Relaxed structures from a DFT study of Zn on Hf's site near the interface of amorphous HfO2 on amorphous InGaZn4O7

They can include metastable forms and reference structures, such as a clean host or a free molecule. Learned potentials proposed many of the starting structures, and made any amorphous part.

A periodic cell (Ga11Hf40In11O157Zn44), relaxed in r2SCAN:
263
Lattice="11 0 0 0 11 0 0 0 26.5684" pbc="T T T"
O 3.03 6.415 0.515
O 0.01 7.13 0.625
In 1.252 2.664 0.82
O 6.754 8.986 0.94
O 9.706 9.494 0.972
O 1.894 10 1.025
Zn 0.097 10.853 1.029
O 6.111 5.603 1.171
Zn 7.319 7.139 1.194
Zn 2.903 8.372 1.289
O 1.331 4.594 1.415
Zn 5.822 1.799 1.456
O 5.129 10.972 1.455
In 7.97 10.508 1.681
Zn 3.257 0.111 2.025
O 10.731 1.601 1.97
Zn 4.379 5.989 1.953
O 7.679 1.458 2.348
O 2.516 1.891 2.348
Zn 10.146 7.923 2.264
O 5.281 3.342 2.448
O 8.825 4.154 2.617
Zn 6.847 4.41 2.642
Zn 5.471 9.171 2.573
Ga 9.185 2.386 2.796
O 8.383 7.272 2.803
O 4.148 7.822 2.76
Zn 1.414 5.225 3.207
O 3.404 5.441 3.57
O 0.06 6.541 3.643
O 6.984 9.96 3.601
Zn 0.914 1.862 3.682
In 3.66 3.227 3.685
O 10.236 9.197 3.925
O 3.928 10.606 3.883
In 8.982 5.718 4.126
Zn 5.728 0.294 4.356
O 1.64 3.558 4.363
O 9.911 1.904 4.49
O 7.006 4.921 4.548
O 2.152 8.391 4.497
Ga 3.548 7.05 4.588
Zn 8.18 8.766 4.567
Zn 10.129 10.969 4.722
Ga 0.382 7.973 4.781
O 1.242 0.332 5.045
O 4.984 2.105 4.963
Ga 2.718 10.061 5.113
Zn 6.335 3.4 5.461
O 5.042 7.445 5.584
O 8.239 7.203 5.677
O 10.025 4.977 5.839
Zn 1.026 4.707 5.888
Zn 9.543 3.087 6.111
Zn 6.477 6.179 6.065
O 8.844 10.371 6.061
O 2.38 6.127 6.191
O 5.961 10.888 6.343
Ga 1.164 1.37 6.618
O 0.086 7.948 6.584
Zn 4.651 1.377 6.735
O 7.739 2.437 6.689
Zn 5.34 9.009 6.685
O 3.269 9.501 6.826
Ga 7.655 0.523 6.887
O 0.447 3.022 6.905
O 5.344 4.547 6.854
In 9.453 6.572 7.32
Zn 10.178 9.591 7.339
O 2.836 1.137 7.357
Zn 3.677 5.299 7.442
Zn 1.984 7.689 7.528
O 0.056 0.338 7.685
O 7.645 5.515 7.951
O 6.336 8.344 8.277
In 6.597 3.656 8.387
Ga 2.679 10.478 8.428
O 5.206 2.047 8.494
O 7.702 0.289 8.708
Zn 0.637 3.888 8.704
O 10.682 5.571 8.734
O 9.382 8.411 8.72
O 2.599 4.162 8.849
O 3.461 6.907 8.807
O 1.467 9.118 8.829
Zn 3.307 2.379 9.201
Ga 0.255 0.941 9.432
Zn 4.631 8.36 9.351
Zn 5.787 0.541 9.542
O 4.226 10.266 9.546
In 6.739 6.452 9.565
O 2.064 0.794 9.802
In 7.687 9.353 9.75
O 10.736 2.614 9.879
O 5.335 4.91 10.024
In 10.902 8.932 10.241
Zn 8.292 1.387 10.393
O 7.375 3.136 10.414
In 3.281 5.505 10.41
O 10.125 10.894 10.387
Ga 10.286 5.897 10.47
O 6.06 8.024 10.792
O 8.429 6.123 10.882
O 6.931 0.017 11.076
O 4.023 2.157 11.069
O 0.535 7.126 11.053
Zn 5.57 3.373 11.329
In 3.407 0.037 11.474
O 8.919 8.879 11.479
Zn 8.418 4.271 11.643
Zn 10.813 2.638 11.837
O 10.425 4.569 11.776
O 1.673 9.856 11.919
Zn 2.091 7.987 12.04
O 2.277 4.62 12.105
O 3.728 6.9 12.098
Zn 9.359 10.639 12.21
O 9.11 1.631 12.29
Zn 2.733 2.695 12.477
Zn 8.282 7.383 12.499
Ga 5.188 7.991 12.459
O 4.739 9.774 12.58
Zn 6.408 10.805 12.921
Zn 0.618 5.523 13.04
O 0.991 1.848 13.201
O 5.168 4.039 13.154
O 6.501 7.082 13.421
O 3.742 0.994 13.478
Zn 3.55 5.216 13.537
Zn 1.052 10.853 13.535
O 8.211 4.145 13.602
O 1.374 7.277 13.695
O 6.568 1.629 13.788
Ga 8.287 2.301 13.838
O 9.515 6.723 13.875
O 10.22 10.042 13.854
Zn 6.49 5.115 13.999
Zn 10.707 8.181 14.291
O 7.193 9.636 14.31
O 2.996 3.272 14.467
Zn 4.067 10.359 14.612
Hf 4.852 2.298 14.667
O 0.02 4.398 14.708
O 4.484 8.391 14.818
O 2.071 10.028 15.023
Hf 1.175 2.836 15.115
O 9.295 1.538 15.175
Hf 9.298 5.328 15.333
O 3.139 5.939 15.335
Hf 2.519 7.864 15.329
Hf 8.79 10.373 15.383
Hf 6.53 7.922 15.476
O 7.287 5.967 15.623
O 4.82 0.77 16.046
O 5.229 3.871 15.97
O 0.608 7.854 16.109
O 8.481 8.399 16.146
O 0.781 1.345 16.342
O 8.265 3.815 16.256
O 10.329 10.016 16.595
O 7.624 0.449 16.655
O 1.995 3.564 16.905
Hf 3.541 4.868 17.011
O 5.317 6.523 16.988
O 5.922 9.099 17.031
Hf 1.339 10.381 17.015
Hf 8.841 2.1 17.214
O 9.768 6.044 17.172
O 2.854 8.793 17.174
Hf 6.659 4.721 17.354
Hf 10.108 8.06 17.454
Hf 5.88 0.072 17.659
O 10.304 3.488 18.105
Hf 4.46 7.965 18.109
O 2.151 0.627 18.335
O 7.319 2.852 18.332
O 10.079 0.949 18.401
Hf 1.021 2.266 18.389
O 4.92 4.263 18.443
O 3.007 6.248 18.411
O 0.428 9.317 18.634
O 7.653 5.824 18.807
O 4.656 9.904 18.914
O 8.806 8.615 19.023
O 7.394 0.247 19.148
O 5.099 1.483 19.154
Hf 9.576 5.115 19.185
O 0.278 6.753 19.322
O 2.305 3.729 19.416
Hf 9.242 10.607 19.649
O 5.54 7.498 19.806
Hf 4.24 3.144 19.963
Hf 1.779 5.616 20.109
Hf 7.232 2.05 20.34
Hf 7.583 7.562 20.31
O 0.617 1.838 20.415
O 8.704 3.605 20.435
Hf 1.009 8.735 20.425
Hf 4.344 10.99 20.512
O 10.95 4.632 20.745
O 2.648 7.47 20.798
O 2.414 10.198 20.772
O 9.005 6.35 20.938
O 8.935 1.12 20.975
O 5.919 3.553 21.038
O 10.744 10.201 21.091
O 3.35 1.644 21.169
O 3.571 4.747 21.246
O 8.002 9.364 21.381
O 6.069 0.685 21.464
Hf 10.17 2.704 21.51
Hf 4.584 7.555 21.634
O 4.9 9.501 21.83
Hf 1.607 0.744 21.872
O 0.005 7.806 22.066
O 4.388 5.463 22.227
O 6.533 7.188 22.191
O 1.456 5.732 22.369
Hf 10.204 5.833 22.475
O 1.488 2.95 22.648
Hf 6.647 10.241 22.71
O 7.606 2.541 22.765
O 10.805 1.044 22.953
Hf 6.505 4.097 22.986
Hf 10.042 9.89 23.042
O 10.235 3.88 23.223
O 1.337 9.639 23.172
Hf 2.798 4.291 23.301
O 8.224 5.483 23.415
O 3.669 7.739 23.44
O 4.668 3.304 23.549
Hf 1.605 7.566 23.455
O 8.37 10.939 23.582
O 2.377 0.846 23.821
O 8.989 8.277 23.844
O 5.799 0.597 24.244
Hf 7.298 7.169 24.198
Hf 0.502 2.374 24.44
O 6.251 8.945 24.406
O 10.977 6.676 24.539
Hf 7.756 1.527 24.734
O 2.497 5.765 24.681
Hf 4.094 1.768 24.813
O 5.655 5.963 24.813
O 7.238 3.598 25.049
Zn 9.181 4.118 24.965
O 10.712 9.847 25.027
O 2.461 3.128 25.078
O 9.571 2.076 25.158
Hf 1.854 10.325 25.184
Hf 4.017 7.089 25.348
O 2.043 8.267 25.357
O 0.089 4.072 25.746
O 3.749 10.938 25.72
Hf 9.932 8.132 25.782
O 8.247 7.047 26.011
O 0.948 1.037 26.065
Hf 5.64 10.147 26.071
O 7.34 0.371 26.347
O 5.055 2.566 26.336
Zn 5.912 4.345 26.271
Hf 1.157 5.754 26.327
O 4.479 8.535 26.544

A periodic cell (Ga22Hf79In22O314Zn89), relaxed in HSE06:
526
Lattice="11 11 0 -11 11 0 0 0 26.5684" pbc="T T T"
O 4.441 8.548 0.024
O -6.659 8.607 0.166
O 2.972 6.463 0.581
O -0.056 7.131 0.599
O 2.916 17.471 0.645
O -0.028 18.113 0.569
In 1.498 2.525 0.832
O -4.261 8.949 0.92
O 6.784 8.967 0.895
O -1.319 9.5 0.89
In 1.478 13.487 0.86
O -1.271 20.498 0.888
Zn 0.192 21.79 1.045
Zn -3.677 7.086 1.127
Zn 0.143 10.763 1.064
Zn -3.652 18.115 1.136
O -4.851 16.567 1.22
O -4.857 5.534 1.336
Zn 2.882 8.363 1.315
O 1.873 9.953 1.428
Zn -5.115 12.79 1.406
Zn 5.902 12.765 1.399
O 1.341 4.487 1.452
Zn -8.177 8.357 1.471
O 5.138 10.95 1.495
O 1.27 15.448 1.468
O -9.178 9.94 1.637
In -3.055 10.496 1.578
In 7.991 10.506 1.562
O -5.846 10.972 1.552
Zn 4.4 6.015 1.916
O -0.11 1.598 2.001
O -0.132 12.563 2.019
Zn 4.399 17.042 1.967
Zn -0.845 7.922 2.212
Zn 3.308 11.042 2.17
Zn -7.69 11.053 2.195
Zn -0.805 18.931 2.202
O -3.19 12.423 2.292
O 7.837 12.416 2.289
Zn -5.481 9.122 2.52
Zn 5.541 9.16 2.488
O 2.629 12.849 2.477
O -8.359 12.875 2.456
O -5.608 14.264 2.536
O 5.434 14.173 2.61
O -2.098 15.11 2.641
Zn -4.078 15.383 2.629
Ga -1.681 2.357 2.748
O -2.104 4.115 2.693
Zn -4.085 4.355 2.711
O -2.58 7.228 2.8
O 4.228 7.819 2.801
Ga -1.699 13.345 2.753
O -2.554 18.233 2.775
O -6.79 7.795 2.899
Zn 1.481 5.169 3.207
Zn 1.487 16.162 3.204
O 3.468 5.436 3.584
O -3.948 9.929 3.571
O 7.046 9.949 3.568
O 3.463 16.396 3.604
Zn 1.001 1.844 3.712
O 0.117 6.482 3.685
Zn 0.987 12.841 3.722
In -7.248 14.22 3.713
In 3.753 14.197 3.727
O 0.125 17.497 3.657
O -0.724 9.155 3.925
O -0.745 20.156 3.935
O -7.019 10.581 4.045
O 3.994 10.573 4.015
In -1.956 5.689 4.139
In -1.938 16.679 4.098
O 1.75 3.528 4.426
Zn -2.785 8.658 4.445
Zn 8.216 8.66 4.411
Zn -5.21 11.197 4.391
Zn 5.788 11.235 4.4
O 1.74 14.516 4.424
O -1.025 1.874 4.487
Ga 3.646 7.087 4.52
O -1.031 12.87 4.488
O -3.907 4.872 4.633
O 2.199 8.357 4.579
O -3.899 15.879 4.555
Ga 3.611 18.016 4.63
O 2.187 19.336 4.605
Zn -0.853 10.931 4.726
Zn 10.144 10.939 4.725
Ga 0.418 7.932 4.784
Ga 0.406 18.938 4.782
O -5.957 13.072 4.998
O -9.729 11.294 5.1
O 1.286 11.302 5.099
O 5.016 13.077 5.058
Ga -8.271 10.013 5.185
Ga 2.745 10.032 5.179
Zn -4.604 14.36 5.44
Zn 6.375 14.362 5.513
O 5.067 7.409 5.635
O -2.705 18.175 5.645
O -2.71 7.18 5.688
O -5.951 7.372 5.718
O -0.938 15.943 5.835
Zn 1.042 4.67 5.906
O -0.957 4.945 5.875
Zn 1.066 15.668 5.898
Zn -4.465 17.149 6.016
Zn -1.427 3.044 6.094
Zn -4.466 6.145 6.096
O -2.093 10.413 6.11
O 8.905 10.428 6.121
Zn -1.411 14.045 6.09
O 2.356 6.083 6.247
O 2.398 17.071 6.23
O -4.984 10.817 6.378
O 6.02 10.862 6.387
O 0.09 7.933 6.583
O 0.092 18.926 6.585
Ga 1.196 1.325 6.66
Zn 5.372 8.987 6.722
Zn -6.312 12.285 6.725
Ga 1.208 12.339 6.656
O -3.213 13.413 6.702
Zn -5.671 8.947 6.832
Zn 4.689 12.322 6.796
O 7.78 13.419 6.75
O -5.59 15.538 6.825
O 0.467 2.969 6.916
O -7.725 9.474 6.901
O 3.313 9.504 6.886
Ga -3.321 11.496 6.943
O 0.484 13.984 6.918
O 5.383 15.507 6.912
Ga 7.692 11.513 6.961
In -1.523 6.558 7.342
In -1.514 17.552 7.295
Zn 3.732 5.29 7.369
Zn -0.819 9.565 7.372
O -8.125 12.099 7.386
O 2.869 12.123 7.418
Zn -0.815 20.566 7.357
Zn 1.992 7.651 7.537
Zn 3.734 16.319 7.476
Zn 2.02 18.668 7.554
O 0.119 0.288 7.734
O 0.149 11.277 7.72
O -3.346 5.53 8.02
O -3.312 16.506 7.951
O 6.362 8.339 8.316
O -4.695 8.321 8.422
O -5.704 13.025 8.422
In -4.371 14.653 8.362
Ga -8.322 10.441 8.49
Ga 2.684 10.451 8.486
O 5.249 13.044 8.533
In 6.596 14.683 8.457
Zn 0.672 3.878 8.704
O -0.282 5.57 8.745
O -3.266 11.262 8.744
Zn 0.666 14.896 8.713
O -0.296 16.582 8.719
O -1.631 19.395 8.735
O 2.651 4.119 8.769
O 3.534 6.896 8.768
O -1.603 8.387 8.752
O 7.691 11.266 8.771
O 3.505 17.88 8.776
O 1.492 9.073 8.856
O 2.626 15.149 8.927
O 1.463 20.084 8.874
Zn -7.64 13.342 9.144
Zn 3.333 13.358 9.239
Zn 4.654 8.355 9.408
Ga 0.289 11.918 9.449
Ga 0.262 0.929 9.466
In -4.21 17.456 9.544
In -4.222 6.501 9.638
O -6.796 10.226 9.617
O 4.218 10.245 9.609
Zn 5.753 11.552 9.638
Zn -6.406 8.3 9.663
Zn -5.29 11.603 9.673
In -3.294 9.365 9.815
In 7.689 9.357 9.806
O -8.934 11.787 9.815
O -0.271 13.59 9.799
O -0.253 2.61 9.851
O 2.085 11.766 9.851
O -5.593 15.895 9.947
O 5.384 15.942 10.073
In 3.352 5.482 10.297
In -0.053 8.931 10.291
O -3.569 14.132 10.349
In -0.123 19.944 10.251
O -0.84 10.878 10.388
O 10.113 10.891 10.4
Zn -2.696 12.356 10.404
O 7.375 14.121 10.428
In 3.327 16.558 10.432
Ga -0.716 16.931 10.447
Ga -0.679 5.915 10.479
Zn 8.265 12.347 10.487
O 6.102 7.977 10.794
O -2.527 6.113 10.889
O -4.776 8.059 10.937
O -6.789 12.988 10.914
O -2.56 17.121 10.862
O 0.538 7.134 11.095
O -4.06 11.014 11.079
O 6.898 10.991 11.122
O 4.077 13.106 11.085
O 0.486 18.165 11.069
Zn -5.371 14.332 11.269
Zn 5.574 14.375 11.386
O -2.014 8.887 11.489
In -7.647 10.987 11.511
O -2.08 19.88 11.491
Zn -2.547 4.268 11.64
O -7.257 7.335 11.593
In 3.358 10.965 11.567
Zn -2.556 15.274 11.629
O -0.534 15.571 11.693
Zn -0.172 2.659 11.811
O -0.537 4.579 11.761
Zn -0.218 13.639 11.755
O 2.46 4.47 11.874
O 3.728 6.911 11.966
O 1.627 9.8 11.967
O -9.406 9.93 11.986
O 2.419 15.729 12.138
Zn 2.025 19.058 12.097
Zn 2.052 7.938 12.233
Zn -1.516 10.634 12.245
Zn 9.447 10.611 12.277
O -1.877 12.611 12.284
O 9.128 12.606 12.322
Zn -8.139 13.651 12.363
Zn 2.732 13.72 12.374
Zn -2.696 7.419 12.535
Ga 5.209 7.928 12.464
Zn -2.704 18.378 12.544
Ga -5.825 8.024 12.599
O 4.736 9.681 12.587
O -6.252 9.842 12.658
Zn -4.529 10.781 12.926
O 1.046 12.846 12.943
O 1.098 1.951 13.043
Zn 6.368 10.772 12.989
O -5.839 14.938 13.057
Zn 0.578 16.508 13.057
Zn 0.318 5.585 13.213
O 5.145 15.011 13.204
Zn 3.583 5.24 13.257
O -4.456 7.028 13.408
O 6.505 7.027 13.414
O -7.286 12.095 13.377
O 3.759 11.859 13.5
O -2.819 15.105 13.545
O -2.812 4.097 13.559
Zn 1.09 10.815 13.717
Zn -9.93 10.913 13.742
O 1.469 18.179 13.711
O 1.401 7.096 13.84
O -4.362 12.582 13.777
O 6.556 12.619 13.814
Zn 3.478 15.979 13.808
O -1.402 17.677 13.831
Zn -4.495 5.099 13.945
O -1.423 6.677 13.893
O -0.797 9.981 13.902
Ga -2.656 13.284 13.866
Ga 8.288 13.268 13.883
O -0.762 20.992 13.919
Zn -4.562 16.014 14.039
O -3.816 9.572 14.286
O 7.246 9.612 14.3
Zn -0.228 19.133 14.325
Zn -0.207 8.159 14.412
O 2.93 14.131 14.384
O -6.492 8.144 14.621
Zn -6.913 10.285 14.595
Hf -6.101 13.223 14.603
O -0.048 15.281 14.588
O -0.095 4.279 14.715
Zn 4.026 10.205 14.677
Hf 4.803 13.207 14.694
O 3.051 3.239 14.754
O 4.517 8.275 14.918
O 2.137 9.616 14.941
O -8.78 9.779 14.936
Hf 1.15 2.719 15.044
O 3.402 5.797 15.029
Hf 1.091 13.656 14.97
O -1.627 12.568 15.209
O 9.325 12.551 15.22
Hf -1.7 16.275 15.31
Hf -1.766 5.269 15.386
Hf -2.248 10.315 15.397
Hf 2.566 18.737 15.408
Hf -4.494 7.843 15.519
Hf 6.545 7.88 15.52
Hf 8.806 10.305 15.452
O 3.035 16.759 15.509
O -3.777 5.889 15.608
Hf 2.597 7.597 15.585
O 1.018 11.813 15.562
O -10.009 11.888 15.632
O -3.678 16.929 15.554
O -5.63 14.822 15.836
O -6.206 11.688 15.958
O -2.553 8.336 16.118
O 4.769 11.726 16.053
O 5.011 14.772 16.065
O 0.645 18.861 16.117
O -2.84 3.772 16.243
O 0.632 7.886 16.232
O -2.765 14.793 16.236
O -2.477 19.362 16.157
O -3.459 11.494 16.528
Hf 3.48 4.539 16.586
O -0.754 9.964 16.634
O 7.598 11.444 16.611
O -0.66 20.982 16.707
O 1.789 14.294 16.785
O 1.754 3.45 16.89
Hf 1.311 10.26 16.885
O -5.64 6.593 17.013
O 5.567 6.658 17.026
O -5.154 9.123 16.98
O 5.935 9.181 17.025
Hf -9.637 10.344 16.95
O -1.266 6.019 17.143
O -1.221 17.011 17.1
O -8.071 8.794 17.166
O 2.907 8.926 17.242
Hf -2.282 13.103 17.244
Hf 8.743 13.096 17.233
Hf 3.327 15.62 17.183
Hf -4.36 15.806 17.345
Hf -4.453 4.697 17.376
O 2.914 6.35 17.437
Hf -0.922 8.007 17.514
Hf -0.815 18.987 17.527
Hf -5.145 11.083 17.644
Hf 5.855 11.13 17.678
O -0.798 3.541 18.137
Hf 4.528 8.05 18.092
O 1.933 11.709 18.084
O -9.117 11.835 18.141
O -0.769 14.498 18.09
Hf -6.531 7.946 18.181
O -6.233 15.321 18.235
O -0.856 12.027 18.288
O 7.148 13.778 18.265
O -3.753 13.938 18.349
O -0.913 1.041 18.365
O 2.964 17.262 18.366
Hf 0.892 13.294 18.509
O 4.843 15.274 18.539
Hf 0.905 2.486 18.637
O -3.388 5.772 18.736
O 0.293 9.401 18.686
O 0.547 20.255 18.665
O -3.311 16.852 18.782
O -2.301 8.712 18.926
O -6.285 9.92 18.966
O 4.726 9.95 18.956
O -3.5 11.344 18.995
O -2.171 19.659 18.988
Zn 1.877 5.898 19.102
O 7.395 11.247 19.085
O -5.951 12.519 19.104
O 0.128 6.852 19.224
O 2.278 14.836 19.172
Hf -1.432 16.114 19.177
O 0.164 17.661 19.199
Hf -1.52 5.138 19.256
O 5.04 12.534 19.254
O 2.275 3.95 19.408
Hf -1.63 10.62 19.585
Hf 9.261 10.652 19.597
O 5.627 7.514 19.762
O -5.418 7.462 19.861
Hf -6.814 14.28 19.889
Hf 4.111 14.245 20.124
Hf 1.795 16.716 20.06
O 2.835 7.556 20.181
O -2.529 3.588 20.344
Hf 7.63 7.644 20.284
Hf -3.397 7.771 20.326
Hf 1.043 8.638 20.333
Hf -3.784 13.012 20.321
Hf 7.096 12.986 20.297
Hf 4.301 11.009 20.547
Hf -6.682 11.058 20.525
O 0.637 12.954 20.511
O -2.349 14.625 20.451
Hf 1.102 19.936 20.513
O 0.468 2.076 20.588
O 2.37 10.225 20.599
O -8.647 10.472 20.63
O 2.673 18.598 20.677
O -0.061 15.641 20.766
O -0.398 4.632 20.927
O -2.007 12.141 20.879
O 8.85 12.11 20.915
O -2.013 17.389 20.913
O -2.12 6.473 20.956
O -5.136 14.415 20.995
O -0.237 21.392 21.047
O -0.139 10.271 21.076
O -7.698 12.806 21.054
O 3.245 12.657 21.195
O 5.806 14.402 21.16
O 3.46 15.961 21.222
O -2.69 9.543 21.302
O 8.204 9.451 21.341
O 3.906 5.057 21.353
O -4.889 11.531 21.391
Hf 4.477 7.523 21.482
O 6.084 11.529 21.478
Hf -1.193 2.785 21.635
Hf -0.923 13.743 21.561
Hf -6.361 7.437 21.697
O -6.366 9.495 21.879
O 4.686 9.479 21.872
Hf 1.533 11.62 21.852
Hf -9.444 11.931 21.863
O 5.104 5.572 21.989
O -0.063 7.94 22.077
O -0.112 18.986 22.067
O 6.55 7.759 22.188
O -4.358 8.045 22.195
O 1.32 16.946 22.322
Hf -0.818 16.878 22.423
Hf -0.829 5.868 22.454
O 1.33 5.885 22.462
O -5.299 5.918 22.638
Hf 6.6 9.972 22.644
Hf -4.512 10.087 22.742
O -3.414 13.455 22.7
O 7.815 13.582 22.724
O 1.624 3.059 22.932
O -9.514 9.692 22.938
Hf -1.186 9.846 22.854
Hf 9.906 9.917 22.892
O -0.208 12.121 22.943
Hf -4.531 15.052 22.925
O 1.639 9.692 23.05
O 1.543 14.275 22.978
Hf 6.454 15.095 22.994
O -0.178 1.077 23.069
Hf 2.742 4.593 23.109
O -0.929 14.988 23.208
Hf 2.829 15.653 23.153
O -3.099 16.545 23.211
O -0.772 3.904 23.328
O 3.498 7.347 23.28
O -2.799 5.481 23.446
O 3.5 18.282 23.362
Hf 1.45 7.669 23.519
Hf 1.466 18.697 23.471
O -2.782 10.866 23.586
O 8.237 10.887 23.557
O -6.444 14.499 23.623
O 4.515 14.502 23.643
O -8.406 11.853 23.659
O -2.198 8.252 23.811
O 2.29 11.997 23.803
O -2.157 19.303 23.832
Hf -3.936 7.089 24.103
O -5.323 11.563 24.233
Hf -3.819 18.168 24.185
O 5.679 11.656 24.284
O -5.038 8.88 24.526
O 6.092 8.944 24.467
Hf 0.491 13.386 24.525
O -0.086 17.712 24.501
Hf 0.363 2.495 24.567
O -0.073 6.699 24.588
Hf 7.677 12.503 24.644
O -0.233 9.62 24.736
Hf -3.325 12.491 24.664
O 2.462 5.62 24.84
Hf -6.961 12.886 24.832
O -0.218 20.674 24.773
Hf -9.156 10.46 24.912
Hf 4.02 12.88 24.866
O 2.402 16.697 24.859
Zn -1.968 4.181 24.956
O 5.578 6.051 24.959
Hf 1.822 10.392 25.017
O -3.791 14.607 24.967
O 7.088 14.576 24.987
Zn -1.883 15.041 24.989
O -1.506 13.024 25.105
O -1.561 2.106 25.215
O 2.145 19.466 25.249
O -5.452 6.12 25.258
O 2.136 8.366 25.317
Hf 3.9 7.123 25.36
O 2.326 2.881 25.515
Hf -7.133 7.176 25.467
O 2.336 13.911 25.59
Hf -1.191 8.085 25.683
O -0.057 15.069 25.739
Hf -1.121 19.113 25.689
O -0.08 4.125 25.824
O 3.635 11.003 25.752
O -7.385 11.05 25.824
O -2.846 6.974 25.922
O -2.771 17.965 25.946
O 0.814 0.87 26.018
Hf 5.54 10.194 26.046
Hf -5.507 10.171 26.099
O 0.793 11.853 26.056
Zn -5.104 15.411 26.196
O -3.787 11.384 26.331
O 7.244 11.397 26.331
O -5.878 13.605 26.34
Zn 5.835 15.405 26.285
Hf 1.069 5.668 26.401
O 5.015 13.614 26.411
Hf 1.061 16.607 26.408
